Relaxed structures: amorphous Ti40Al33Hf27 oxide

A learned potential made each cell by melting and quenching, and DFT then relaxed it at 0 K.

A cell of the glass, with its volume free (Al12Hf10O66Ti14), relaxed in r2SCAN+rVV10:
102
Lattice="10.472 0 0 0 10.472 0 0 0 10.472" pbc="T T T"
Ti 8.95 3.976 0.095
Hf 5.001 0.642 0.438
O 2.977 3.531 0.449
O 2.466 7.484 0.452
O 7.228 7.074 0.787
Hf 3.001 5.546 0.866
O 5.455 9.152 0.935
O 10.456 9.954 0.988
O 9.388 5.502 1.058
O 3.061 10.098 1.124
O 4.779 6.68 1.243
Ti 8.45 0.745 1.541
O 8.55 2.854 1.495
Ti 3.771 8.413 1.458
O 6.658 1.033 1.615
O 1.492 1.779 1.618
Al 1.447 0 1.799
Al 6.832 8.423 1.812
O 4.266 1.944 1.967
O 6.611 4.706 2.151
O 1.389 4.928 2.2
O 8.175 9.429 2.284
O 3.86 4.798 2.642
Hf 2.701 3.103 2.769
Al 7.7 3.574 2.908
Ti 10.285 5.678 2.867
Ti 5.494 5.76 2.982
O 10.016 7.422 3.029
O 9.638 0.85 3.073
O 3.393 7.86 3.094
O 6.314 7.635 3.347
O 5.065 10.142 3.261
O 1.397 9.795 3.404
Ti 5.244 1.443 3.501
O 9.018 4.43 3.681
Hf 9.566 9.259 3.845
O 6.93 2.361 3.919
O 1.202 2.672 4.342
Al 2.64 8.893 4.306
O 3.705 2.354 4.378
Al 10.36 1.52 4.526
O 5.68 4.986 4.61
O 0.338 5.506 4.796
Hf 5.936 9.093 4.828
O 7.818 10.113 4.797
O 1.646 7.809 5.232
O 5.677 0.807 5.309
O 10.404 0.008 5.393
Al 7.518 1.376 5.405
O 9.086 2.386 5.411
Al 9.693 4.126 5.384
O 3.915 9.191 5.482
O 2.955 4.841 5.6
O 9.414 8.149 5.803
Ti 1.663 6.219 5.882
O 5.432 7.242 5.955
Hf 2.387 2.844 6.136
Hf 4.795 5.445 6.263
O 8.598 5.144 6.438
O 0.541 3.813 6.693
O 1.978 1.021 6.777
Al 9.267 6.749 6.829
Al 10.009 9.542 6.771
Al 5.257 1.294 6.912
O 6.367 9.25 6.911
O 4.312 2.8 7.057
O 6.991 1.624 7.194
O 3.16 6.782 7.342
O 0.51 6.406 7.401
Hf 4.466 8.483 7.417
O 4.255 0.098 7.661
O 5.922 4.617 7.717
O 0.81 9.225 7.978
O 8.822 9.995 7.979
Ti 7.698 4.668 8.108
O 8.205 7.157 8.187
Ti 2.424 0.173 8.3
O 2.248 3.321 8.39
Ti 0.693 4.487 8.487
Ti 7.188 8.97 8.53
O 8.231 3.104 8.881
Hf 1.717 7.478 8.922
O 5.715 7.684 8.949
O 3.094 8.94 8.911
Al 7.36 1.497 8.986
O 9.494 5.231 9.014
Hf 4.276 3.392 9.099
O 6.381 10.441 9.348
O 0.979 0.745 9.47
O 3.379 1.409 9.634
O 1.737 5.54 9.565
O 5.813 2.306 9.745
Ti 9.937 9.732 9.72
O 4.471 5.258 9.794
O 7.286 5.249 9.854
O 10.421 7.766 9.89
O 0.186 3.341 10.021
Ti 8.751 6.88 10.122
O 8.317 8.802 10.129
O 8.689 0.884 10.18
Al 5.849 6.372 10.235
Ti 1.684 2.25 10.284

A cell of the glass, with its volume free (Al12Hf9O64Ti14), relaxed in r2SCAN+rVV10:
99
Lattice="10.5686 0 0 0 10.5686 0 0 0 10.5686" pbc="T T T"
O 3.722 5.695 0.23
O 7.385 2.163 0.289
Al 2.988 0.941 0.409
O 4.133 2.398 0.489
O 9.791 3.19 0.542
O 9.588 5.971 0.516
O 5.968 6.998 0.725
Al 3.493 8.889 0.687
Ti 5.77 1.34 0.829
O 10.198 9.135 0.813
O 4.388 10.433 0.811
Ti 3.168 4.05 0.87
Ti 8.369 9.668 0.916
O 2.045 9.883 0.857
O 1.699 1.825 1.237
Ti 0.474 0.22 1.295
O 9.169 0.774 1.457
O 7.405 4.571 1.487
O 1.439 4.413 1.586
O 6.726 10.295 1.572
Al 4.673 6.31 1.711
Hf 7.85 6.444 1.674
O 3.472 7.681 2.031
Hf 8.043 2.872 2.139
O 6.086 2.136 2.435
O 4.283 4.671 2.389
Ti 0.841 2.882 2.618
O 8.179 8.47 2.551
O 0.53 7.8 2.919
O 0.499 0.826 3.143
O 6.046 6.299 3.132
O 9.725 3.473 3.216
O 8.93 6.179 3.341
Al 2.229 7.868 3.378
Hf 6.915 9.917 3.57
O 2.058 3.052 3.805
Al 5.437 4.617 3.798
O 7.916 1.195 3.935
Ti 9.662 7.871 3.993
O 2.657 9.479 4.022
O 7.201 3.921 4.107
O 5.46 8.659 4.296
O 5.54 0.482 4.709
Ti 6.454 2.163 4.745
O 4.819 3.147 4.659
Hf 9.118 4.767 4.807
O 2.417 6.865 4.819
Al 5.874 7.044 4.811
O 8.425 9.468 4.8
Hf 1.21 0.157 4.891
Al 3.172 2.869 5.145
O 0.245 8.963 5.109
O 4.854 5.668 5.215
O 2.934 1.137 5.428
Hf 4.092 9.814 5.443
O 10.009 6.625 5.51
O 10.52 3.651 5.678
O 7.334 6.865 5.725
Ti 8.525 0.479 5.921
O 2.671 4.275 6.148
O 7.36 1.965 6.244
Ti 3.288 6.119 6.207
O 10.353 0.722 6.334
O 4.345 7.902 6.559
O 1.985 9.748 6.746
O 8.505 4.564 6.785
Hf 0.541 7.964 6.843
O 7.756 10.13 7.191
Ti 8.076 6.264 7.259
Ti 10.134 3.413 7.422
O 4.611 10.293 7.382
O 4.162 2.649 7.628
O 2.007 6.892 7.552
O 1.272 2.504 7.74
Ti 2.83 3.742 7.993
O 9.499 7.218 8.036
Al 4.467 8.679 8.132
Hf 1.053 0.454 8.16
O 3.727 5.396 8.154
O 9.135 2.099 8.32
Al 4.375 1.133 8.39
O 6.896 6.153 8.574
O 0.369 9.114 8.599
O 10.474 4.632 8.717
Al 6.901 10.313 8.674
O 6.049 8.769 8.912
O 2.841 0.729 9.19
O 5.808 0.947 9.334
Al 2.825 6.438 9.322
O 3.563 8.128 9.583
Al 6.632 7.372 9.743
O 2.184 3.968 9.801
O 8.24 10.449 9.798
Hf 10.195 7.696 9.931
O 0.21 0.826 10.01
Ti 9.085 1.718 10.063
O 1.243 6.541 10.128
Ti 0.275 4.711 10.527
O 8.146 7.905 10.509

A cell of the glass, with its volume free (Al12Hf10O66Ti14), relaxed in r2SCAN+rVV10:
102
Lattice="10.4869 0 0 0 10.4869 0 0 0 10.4869" pbc="T T T"
O 8.735 1.063 0.176
Al 4.915 0.051 0.331
Ti 1.795 0.637 0.325
O 4.114 4.588 0.327
O 5.976 6.752 0.264
O 0.74 2.288 0.524
Hf 2.613 6.108 0.583
O 3.184 9.977 0.586
Hf 6.152 4.781 0.657
O 7.682 3.354 0.822
Hf 10.208 8.2 0.833
O 0.468 10.078 1.065
O 8.37 9.317 1.243
O 5.133 1.512 1.402
O 5.646 9.417 1.465
Ti 3.913 2.773 1.63
Al 5.366 7.715 1.607
O 9.909 4.59 1.773
O 1.827 4.739 1.867
Ti 9.263 0.571 2.024
O 3.77 7.127 2
O 1.289 7.381 2.046
O 9.32 7.004 2.123
Ti 0.871 3.13 2.271
Al 8.39 3.83 2.427
O 2.425 2.105 2.487
O 9.574 2.372 2.515
O 5.057 3.981 2.456
O 7.233 5.361 2.457
O 7.617 0.721 2.846
Ti 0.215 5.825 2.881
Al 6.843 9.551 2.89
O 6.322 7.745 3.086
Al 7.946 6.906 3.349
O 10.363 0.12 3.42
Ti 2.516 7.8 3.436
O 7.409 3.303 3.798
O 8.412 8.781 3.772
O 0.624 4.044 3.946
Al 5.852 4.227 4.005
O 9.276 5.815 4.199
O 5.776 10.409 4.227
O 1.803 6.445 4.349
O 1.484 8.962 4.447
Hf 7.022 1.535 4.718
O 3.997 8.3 4.711
Ti 9.746 9.55 4.706
O 4.994 5.581 4.894
O 5.413 2.857 5.128
O 7.332 6.973 5.169
O 8.534 0.299 5.433
Ti 5.615 7.373 5.438
Al 4.521 9.924 5.386
Ti 1.148 3.796 5.63
O 2.975 3.775 5.718
O 3.429 0.782 5.773
O 9.944 7.838 5.812
O 0.748 2.084 5.888
Ti 8.819 5.992 6.058
Hf 1.554 7.738 6.128
O 8.052 2.464 6.314
Al 4.19 2.34 6.379
Al 3.954 5.237 6.39
O 5.667 9.136 6.547
O 7.555 4.876 6.561
O 0.035 5.1 6.563
O 10.473 10.1 6.757
O 2.498 6.136 6.922
Hf 1.755 0.749 7.108
Ti 9.083 1.196 7.118
O 5.168 6.611 7.129
O 2.636 9.197 7.127
O 5.763 1.398 7.167
O 4.692 3.985 7.484
Hf 6.702 3.416 7.659
O 8.348 7.13 7.653
Ti 9.5 8.644 7.697
O 3.004 2.182 7.858
O 0.628 7.714 7.968
Al 6.117 10.216 8.024
O 8.136 10.32 7.98
O 0.004 1.81 8.252
Hf 0.837 5.712 8.482
Hf 6.51 6.875 8.619
O 7.992 2.395 8.79
Ti 3.017 9.086 9.006
O 4.509 10.045 8.959
O 6.772 8.73 9.137
O 1.648 10.478 9.096
Ti 3.732 3.368 9.193
O 9.858 4.626 9.15
O 6.901 5.01 9.171
O 2.319 4.669 9.263
O 9.448 8.813 9.529
O 3.325 7.448 9.643
O 5.623 2.981 9.668
Hf 9.723 2.82 9.794
O 6.46 0.444 9.906
Al 7.977 9.862 10.01
Al 7.035 2.013 10.337
O 0.763 6.695 10.281
O 3.161 2.126 10.414

A cell of the glass, with its volume free (Al12Hf9O66Ti15), relaxed in r2SCAN+rVV10:
102
Lattice="10.5142 0 0 0 10.5142 0 0 0 10.5142" pbc="T T T"
O 4.498 2.052 0.127
O 1.828 3.622 0.328
O 3.395 6.22 0.285
O 9.921 4.801 0.375
O 2.248 0.991 0.544
O 10.219 2.106 0.612
Al 6.207 9.977 0.617
Ti 0.55 0.458 0.974
O 9.653 7.595 1.086
Ti 3.261 7.822 1.163
Ti 3.158 2.651 1.308
O 6.908 3.479 1.329
O 9.15 10.386 1.377
O 5.121 8.835 1.479
Hf 8.242 1.883 1.586
O 6.487 6.363 1.593
Ti 0.301 3.938 1.752
O 6.431 0.616 1.896
O 1.71 7.904 1.994
O 4.223 3.627 2.277
O 9.119 3.57 2.495
Al 0.2 7.088 2.529
O 0.888 5.377 2.63
Hf 7.529 4.921 2.659
O 0.756 0.194 2.784
O 1.468 2.766 2.813
O 4.044 7.143 2.938
Al 5.698 7.825 2.896
O 3.696 1.117 2.953
Al 5.32 0.352 3.229
O 9.074 6.227 3.188
O 7.908 8.912 3.208
Ti 9.381 10.073 3.37
O 8.513 1.211 3.502
Al 2.003 1.217 3.726
O 10.426 8.403 3.934
O 6.331 4.296 4.084
O 5.339 9.298 4.059
Hf 4.576 3.033 4.187
O 6.627 6.774 4.17
Ti 8.383 7.496 4.273
O 6.014 1.565 4.363
O 3.528 4.886 4.362
Ti 3.186 6.695 4.543
Hf 1.439 4.272 4.594
O 2.73 2.474 4.867
O 1.493 6.306 4.936
O 10.037 4.032 5.077
O 1.399 0.394 5.215
O 2.81 8.609 5.187
Al 1.085 9.129 5.249
Ti 7.707 1.158 5.336
O 9.246 10.307 5.251
Al 5.793 5.422 5.388
Ti 4.438 9.429 5.765
O 4.562 6.647 5.909
O 3.984 0.529 6.019
O 8.75 7.473 6.019
O 5.018 3.775 6.123
O 7.018 10.375 6.296
O 1.549 3.652 6.522
O 8.443 2.223 6.639
Hf 2.186 1.62 6.789
O 6.802 5.476 6.825
O 0.408 8.929 6.856
Hf 10.085 3.656 7.034
Hf 8.849 9.413 7.092
Ti 7.979 6.53 7.547
O 4.71 8.724 7.458
O 9.575 5.592 7.604
Al 4.246 6.923 7.664
O 7.284 8.261 7.747
Ti 4.869 3.542 7.901
O 2.55 7.16 8.073
O 2.279 10.405 8.073
O 0.724 2.058 8.172
O 3.635 2.19 8.156
O 3.821 5.147 8.165
O 6.343 2.552 8.415
O 8.777 0.193 8.524
Al 8.05 1.832 8.531
Hf 1.313 8.65 8.68
O 0.838 4.628 8.83
O 9.628 8.022 8.839
Al 5.992 8.791 8.761
O 9.142 3.194 8.905
O 5.355 7.137 9.151
Ti 2.392 5.631 9.345
Hf 3.512 0.432 9.548
Ti 9.978 5.954 9.496
O 7.907 6.095 9.491
Al 0.3 3.041 9.629
O 5.387 10.25 9.572
O 5.602 4.431 9.78
O 1.032 6.863 9.892
O 2.98 9.02 10.185
O 0.381 9.711 10.211
O 7.428 1.523 10.287
Al 6.124 2.786 10.322
Ti 6.249 6.016 10.284
O 7.273 8.833 10.321
Ti 9.136 8.865 10.501

A cell of the glass, with its volume free (Al12Hf10O66Ti14), relaxed in r2SCAN+rVV10:
102
Lattice="10.4845 0 0 0 10.4845 0 0 0 10.4845" pbc="T T T"
O 6.582 5.491 0.027
O 9.051 10.301 0.022
Ti 8.247 5.125 0.122
Ti 1.317 2.153 0.228
Hf 5.198 1.85 0.289
Ti 5.527 8.654 0.509
Hf 2.805 10.061 0.619
O 10.379 5.257 0.783
O 3.572 8.039 0.787
O 1.008 0.384 0.992
O 8.238 3.465 1.017
Al 5.104 5.622 1.06
O 10.357 8.39 1.147
O 8.511 6.794 1.185
O 7.024 1.431 1.356
O 5.371 3.77 1.372
O 3.457 1.442 1.452
Al 10.047 10.075 1.493
O 5.948 7.199 1.681
Al 10.25 6.781 1.987
O 5.435 9.859 2.025
O 0.761 2.691 2.06
Ti 1.218 4.458 2.18
O 1.521 6.47 2.29
Ti 6.921 3.427 2.394
Al 2.936 7.505 2.527
O 4.089 5.947 2.643
O 7.743 8.996 2.552
O 2.454 9.286 2.575
O 9.26 0.547 2.706
Ti 6.87 0.153 2.776
Ti 7.438 7.26 2.88
O 7.673 5.132 2.971
O 5.608 1.882 3.199
O 2.845 3.732 3.159
O 10.408 4.759 3.327
Hf 3.478 1.781 3.467
O 9.405 7.152 3.59
O 8.099 2.699 3.875
O 1.694 0.926 4.045
Hf 10.288 1.658 4.018
O 5.826 4.177 4.1
Ti 4.125 4.781 4.131
O 2.951 7.771 4.388
O 4.061 0.107 4.512
Hf 8.882 4.517 4.585
O 6.687 7.525 4.634
Ti 2.585 9.7 4.606
O 6.807 0.285 4.726
Hf 6.315 2.374 5.089
O 4.151 2.78 5.288
Al 9.587 7.514 5.306
O 10.438 3.289 5.372
O 2.037 5.005 5.409
O 9.778 0.642 5.542
O 4.382 5.953 5.561
Al 6.877 9.269 5.705
Ti 2.525 6.7 5.857
O 8.592 8.826 5.85
O 9.074 5.954 5.997
Al 5.726 6.935 6.046
O 0.716 7.505 6.025
O 7.766 3.704 6.303
O 2.242 9.6 6.434
O 5.358 8.606 6.488
Ti 1.306 3.748 6.65
O 2.108 2.016 6.952
O 5.859 2.315 7.035
Hf 9.198 10.364 7.247
Ti 3.982 2.497 7.272
O 6.701 6.2 7.312
O 7.007 10.102 7.447
O 3.118 4.167 7.623
Ti 8.228 5.407 7.606
O 2.913 7.136 7.554
O 4.103 0.542 7.652
Al 2.26 0.405 7.887
Al 7.356 2.696 7.893
Hf 1.102 8.356 7.902
O 0.425 4.559 7.973
O 0.556 10.379 8.008
O 8.713 1.588 8.117
Ti 5.343 9.675 8.146
O 9.569 8.479 8.267
O 8.022 4.032 8.865
O 4.896 8.129 9.113
O 9.095 6.2 9.181
O 2.475 9.161 9.223
O 4.404 2.921 9.276
O 6.687 1.901 9.419
Al 3.391 4.328 9.368
O 1.395 6.856 9.441
Al 3.247 7.381 9.475
O 2.378 1.196 9.561
Al 0.619 5.283 9.626
O 10.305 2.506 9.941
O 3.975 5.781 10.117
Hf 8.892 8.197 10.123
O 7.042 8.778 10.057
O 4.803 10.395 10.154
Hf 8.492 1.727 10.264
O 1.936 4.068 10.362
